Relaxed surfaces of AgHgSb3Ba3 (P-6)

Miller indices refer to the conventional cell with roughly a = 8.4 Å, c = 4.6 Å. A slab's termination, or an adsorbate's site, needn't be the most stable one. Unless it was free, the lattice is the bulk crystal's, which may come from another functional.

A (11-21) slab (4 Ag, 12 Ba, 4 Hg and 12 Sb atoms), relaxed in r2SCAN with the first 16 atoms held:
32
Lattice="9.6302 0 0 -1.3433 9.5361 0 0 0 26.2641" pbc="T T F"
Ag 2.315 2.663 11.037
Hg 4.629 9.021 11.037
Ba 5.925 3.185 11.483
Ba 2.163 6.288 11.623
Ba 8.3 9.385 11.572
Sb 3.522 0.381 12.084
Sb -0.114 3.555 12.072
Sb 5.851 6.718 12.091
Hg 8.287 2.148 14.173
Ag 4.629 5.327 14.173
Ba 8.24 5.848 14.619
Ba 2.327 2.512 14.709
Ba 4.478 8.952 14.76
Sb 5.836 3.044 15.221
Sb 2.201 6.218 15.208
Sb 8.165 9.381 15.227
Hg 2.6 6.775 8.104
Ag 8.058 9.323 8.227
Ba 3.671 0.578 8.442
Ba -0.036 3.673 8.641
Ba 5.889 6.678 8.596
Sb 7.112 1.02 8.841
Sb -0.22 7.107 8.777
Sb 3.434 4 8.876
Hg 0.853 4.705 17.288
Ag 6.867 7.968 17.253
Ba 0.942 8.476 17.813
Ba 8.107 2.014 17.93
Ba 4.536 5.183 17.858
Sb 2.123 2.475 18.267
Sb 8.104 5.751 18.305
Sb 4.494 8.756 18.289

A (0001) slab (6 Ag, 18 Ba, 6 Hg and 18 Sb atoms), relaxed in r2SCAN:
48
Lattice="8.3935 0 0 0 14.538 0 0 0 29.9635" pbc="T T F"
Ba 6.948 7.462 8.343
Ba 2.515 9.915 8.383
Ba 4.104 2.362 8.638
Sb 5.538 4.987 10.141
Sb 1.336 7.322 10.139
Sb 5.47 9.827 10.066
Hg 8.382 4.799 10.186
Ag 4.092 7.372 10.221
Ag 8.382 0.098 10.266
Sb 1.312 12.237 10.292
Hg 4.101 12.401 10.262
Sb 5.643 0.112 10.475
Sb 1.357 2.457 10.452
Ba 2.844 4.865 12.599
Ba 6.955 7.47 12.603
Ba 2.653 9.786 12.64
Ba 7.045 12.144 12.558
Ba 2.759 0.181 12.684
Ba 6.887 2.468 12.652
Sb 5.537 4.948 14.921
Sb 1.37 7.369 14.877
Ag 4.15 7.366 14.92
Sb 5.566 9.777 14.879
Ag 8.347 0.097 15.044
Hg 8.361 4.942 14.963
Sb 1.34 12.217 15.042
Hg 4.164 12.211 15
Sb 5.567 0.1 15.086
Sb 1.369 2.508 15.084
Ba 6.85 2.517 17.323
Ba 6.955 7.45 17.28
Ba 2.69 9.737 17.311
Ba 2.758 0.201 17.36
Ba 2.848 4.875 17.405
Ba 7.04 12.134 17.365
Sb 1.447 7.381 19.489
Sb 5.553 9.727 19.511
Ag 8.289 0.103 19.743
Sb 5.509 4.968 19.672
Hg 8.298 5.132 19.701
Ag 4.186 7.367 19.698
Sb 5.533 0.053 19.824
Hg 4.185 12.068 19.778
Sb 1.341 12.256 19.822
Sb 1.274 2.558 19.898
Ba 8.3 9.631 21.325
Ba 2.751 0.193 21.62
Ba 6.711 2.646 21.58

A (11-21) slab (8 Ag, 24 Ba, 8 Hg and 24 Sb atoms), relaxed in r2SCAN with the first 22 atoms held:
64
Lattice="9.6302 0 0 2.6866 19.0721 0 0 0 28.3466" pbc="T T F"
Sb 7.179 2.806 12.091
Sb 1.229 5.996 12.084
Sb 4.879 9.153 12.072
Sb 8.523 12.342 12.091
Sb 2.573 15.532 12.084
Sb 6.223 18.689 12.072
Hg 2.315 1.031 14.173
Ag 5.972 4.209 14.173
Hg 3.658 10.567 14.173
Ag 7.316 13.745 14.173
Ba 5.985 0.561 14.619
Ba 7.328 10.097 14.619
Ba 3.506 6.881 14.709
Ba 4.85 16.417 14.709
Ba 9.583 3.854 14.76
Ba 10.926 13.39 14.76
Sb 9.494 0.142 15.227
Sb 3.544 3.332 15.221
Sb 7.194 6.49 15.208
Sb 10.837 9.678 15.227
Sb 4.887 12.868 15.221
Sb 8.537 16.026 15.208
Ag 10.902 9.771 8.269
Hg 8.417 16.182 8.282
Ba 1.488 5.764 8.527
Ba 2.637 15.473 8.508
Sb 10.044 18.279 8.539
Ba 7.231 2.741 8.635
Ba 5.18 8.862 8.605
Sb 8.609 8.508 8.696
Sb 2.686 11.996 8.726
Ba 8.529 12.099 8.669
Ba 6.224 18.849 8.734
Sb 6.063 14.953 8.779
Sb 1.08 2.268 8.885
Sb 4.923 5.483 8.938
Hg 11.015 13.18 10.99
Ag 5.027 16.387 11.001
Hg 9.672 3.669 11.084
Ag 3.685 6.834 11.055
Ba 3.65 3.284 11.504
Ba 7.294 6.494 11.507
Ba 5.005 12.739 11.51
Ba 9.463 0.032 11.579
Ba 10.811 9.479 11.623
Ba 8.652 16.042 11.774
Hg 5.653 7.658 17.108
Ag 8.246 1.649 17.237
Ag 9.75 11.236 17.156
Hg 7.133 17.662 17.326
Ba 7.059 14.036 17.801
Ba 10.929 17.103 17.811
Ba 2.15 1.283 17.93
Ba 9.575 7.343 17.893
Ba 3.579 10.84 17.921
Ba 5.888 4.149 17.985
Sb 9.375 3.949 18.218
Sb 4.743 16.616 18.2
Sb 5.892 0.706 18.326
Sb 10.858 13.499 18.54
Sb 7.28 10.301 18.629
Sb 3.491 7.18 18.725
Ag 5.581 8.543 19.773
Hg 9.116 11.927 19.884

A (11-21) slab (8 Ag, 24 Ba, 8 Hg and 24 Sb atoms), relaxed in r2SCAN with the first 22 atoms held:
64
Lattice="9.6302 0 0 2.6866 19.0721 0 0 0 28.3466" pbc="T T F"
Sb 7.179 2.806 12.091
Sb 1.229 5.996 12.084
Sb 4.879 9.153 12.072
Sb 8.523 12.342 12.091
Sb 2.573 15.532 12.084
Sb 6.223 18.689 12.072
Hg 2.315 1.031 14.173
Ag 5.972 4.209 14.173
Hg 3.658 10.567 14.173
Ag 7.316 13.745 14.173
Ba 5.985 0.561 14.619
Ba 7.328 10.097 14.619
Ba 3.506 6.881 14.709
Ba 4.85 16.417 14.709
Ba 9.583 3.854 14.76
Ba 10.926 13.39 14.76
Sb 9.494 0.142 15.227
Sb 3.544 3.332 15.221
Sb 7.194 6.49 15.208
Sb 10.837 9.678 15.227
Sb 4.887 12.868 15.221
Sb 8.537 16.026 15.208
Ag 10.852 9.797 8.24
Hg 8.841 15.688 8.227
Ba 1.474 5.805 8.513
Ba 2.625 15.436 8.476
Ba 7.257 2.663 8.614
Ba 5.147 8.915 8.599
Ba 8.5 12.217 8.612
Sb 8.58 8.524 8.701
Ba 6.306 18.635 8.67
Sb 2.743 11.927 8.761
Sb 6.08 15.069 8.845
Sb 1.135 2.3 8.865
Sb 4.922 5.513 8.928
Sb 9.75 18.3 8.895
Hg 11.013 13.188 10.964
Ag 4.997 16.409 11.042
Hg 9.683 3.66 11.057
Ag 3.689 6.829 11.055
Ba 3.661 3.252 11.434
Ba 9.453 0.023 11.499
Ba 7.296 6.496 11.469
Ba 5.009 12.773 11.457
Ba 10.804 9.505 11.58
Ba 8.628 16.056 11.665
Hg 5.665 7.628 17.14
Ag 8.271 1.646 17.249
Ag 9.746 11.226 17.163
Hg 7.187 17.623 17.291
Ba 7.069 14.015 17.794
Ba 10.941 17.083 17.801
Ba 2.174 1.251 17.921
Ba 9.577 7.374 17.877
Ba 3.575 10.845 17.904
Ba 5.859 4.145 17.954
Sb 4.787 16.656 18.246
Sb 5.908 0.693 18.333
Sb 9.378 3.916 18.264
Sb 10.856 13.489 18.543
Sb 7.293 10.296 18.645
Sb 3.492 7.171 18.746
Ag 5.561 8.572 19.783
Hg 9.126 11.92 19.904

A (30-32) slab (7 Ag, 21 Ba, 7 Hg and 21 Sb atoms), relaxed in r2SCAN with the first 24 atoms held:
56
Lattice="8.3935 0 0 0 20.2968 0 0 0 26.0689" pbc="T T F"
Ba 7.012 20.11 11.282
Sb 5.598 3.107 11.368
Ba 7.08 6.451 11.406
Ag 0 9.884 11.357
Sb 5.607 9.89 11.351
Ba 6.892 13.238 11.385
Hg 0 16.649 11.357
Sb 5.582 16.653 11.354
Sb 1.41 1.389 13.042
Ag 4.197 1.382 13.048
Hg 4.197 8.148 13.048
Sb 1.385 8.152 13.045
Ba 2.815 11.609 12.972
Ba 2.695 4.737 13.076
Sb 1.401 14.903 13.059
Ba 2.884 18.247 13.096
Ba 7.012 3.108 14.663
Sb 5.598 6.402 14.749
Ag 0 13.178 14.739
Sb 5.607 13.185 14.732
Hg 0 19.944 14.739
Sb 5.582 19.947 14.735
Ba 7.08 9.746 14.787
Ba 6.892 16.532 14.767
Sb 5.749 13.677 7.719
Sb 5.523 6.679 7.811
Ba 6.929 17.162 8.001
Sb 5.538 0.009 8.101
Ba 6.828 3.094 8.094
Ba 6.576 10.1 8.111
Hg 8.289 13.171 8.246
Ag 8.139 6.314 8.264
Sb 1.538 11.406 9.531
Sb 1.414 4.707 9.628
Hg 4.218 4.914 9.598
Ba 2.793 8.177 9.638
Sb 1.451 18.259 9.572
Ba 2.782 1.335 9.672
Ag 4.212 18.442 9.674
Ba 3.004 14.95 9.75
Ba 2.892 1.332 16.369
Hg 4.203 11.388 16.442
Sb 1.405 11.516 16.45
Ba 2.957 14.947 16.407
Ag 4.247 4.646 16.498
Ba 2.766 8.172 16.496
Sb 1.479 4.806 16.613
Sb 1.546 18.445 16.591
Ag 8.298 16.658 17.772
Hg 8.145 3.128 17.922
Ba 6.754 6.439 18
Sb 5.592 9.574 18.039
Ba 6.515 19.503 18.022
Ba 6.999 12.836 18.076
Sb 5.75 16.101 18.224
Sb 5.476 2.894 18.323

A (10-11) slab (3 Ag, 9 Ba, 3 Hg and 9 Sb atoms), relaxed in r2SCAN with the first 8 atoms held:
24
Lattice="8.3935 0 0 4.1968 8.6676 0 0 0 27.0774" pbc="T T F"
Ba 11.208 6.52 11.859
Sb 5.598 1.067 12.586
Ba 7.08 4.339 13.276
Sb 5.607 7.723 13.893
Ag 8.394 7.715 13.898
Ba 2.695 2.332 14.58
Hg 4.197 5.683 15.218
Sb 9.778 5.687 15.215
Ba 2.899 4.643 8.089
Sb 9.684 7.422 8.695
Ba 6.923 1.727 9.491
Ag 8.438 5.215 9.845
Sb 5.676 5.087 9.863
Ba 6.986 8.343 10.68
Sb 9.785 2.981 10.89
Hg 4.177 3.097 11.212
Ba 7.003 0.477 15.852
Sb 5.594 3.732 16.664
Ba 7.11 6.966 17.217
Sb 1.595 1.574 17.778
Ag 4.387 1.523 17.965
Ba 2.589 4.791 18.406
Hg 8.071 0.173 19.069
Sb 9.732 8.019 19.246

A (20-21) slab (8 Ag, 24 Ba, 8 Hg and 24 Sb atoms), relaxed in r2SCAN with the first 22 atoms held:
64
Lattice="12.6337 0 0 -5.5765 15.8338 0 0 0 27.3198" pbc="T T F"
Ba 6.951 3.841 11.763
Ba 4.163 11.757 11.763
Sb 3.332 4.137 12.2
Sb 0.544 12.054 12.2
Ba 0.714 1.717 12.582
Ba -2.074 9.634 12.582
Sb 9.655 1.932 13.144
Hg 7.797 7.196 13.148
Sb 6.866 9.849 13.144
Hg 5.009 15.113 13.148
Ba 4.117 7.491 13.66
Ba 1.329 15.408 13.66
Ag 1.481 4.971 14.108
Sb 0.561 7.601 14.101
Ag -1.308 12.888 14.108
Sb -2.228 15.518 14.101
Ba 10.48 5.083 14.643
Ba 7.692 13 14.643
Sb 6.86 5.38 15.08
Sb 4.072 13.297 15.08
Ba 4.243 2.959 15.462
Ba 1.454 10.876 15.462
Sb 3.377 13.096 8.149
Sb 5.984 5.244 8.166
Ba 6.85 12.876 8.151
Ag 6.654 2.707 8.677
Ag 3.983 10.525 8.699
Ba 3.287 2.846 8.971
Ba 0.512 10.748 8.992
Sb -3.039 11.026 9.169
Sb -0.102 2.876 9.358
Ba 7.287 8.242 9.621
Ba 9.9 0.602 9.709
Hg 1.594 13.92 10.144
Sb 6.022 0.614 10.247
Hg 4.292 6.024 10.173
Sb 3.126 8.58 10.332
Ba 0.584 6.028 10.778
Ba -2.138 14.076 10.894
Ag 10.635 3.714 11.189
Ag 7.819 11.57 11.22
Sb 6.889 14.232 11.245
Sb 9.699 6.333 11.301
Sb 0.525 3.158 16.002
Sb -2.221 11.066 16.023
Hg 1.431 0.499 16.118
Hg -1.232 8.351 16.068
Ba 7.704 8.664 16.397
Ba 10.546 0.735 16.515
Ag 5.04 6.261 17.014
Ag 2.187 14.112 17.024
Sb 4.224 8.902 17.102
Sb 6.976 0.92 17.167
Ba -1.502 14.309 17.448
Ba 1.32 6.097 17.618
Sb -5.071 14.421 17.931
Sb -2.257 6.901 18.224
Ba 7.774 4.498 18.273
Ba 4.872 12.354 18.277
Hg 5.112 2.263 18.731
Hg 2.205 9.859 18.684
Sb 1.232 12.428 19.045
Sb 4.28 4.795 19.202
Ba -1.429 10.142 19.179
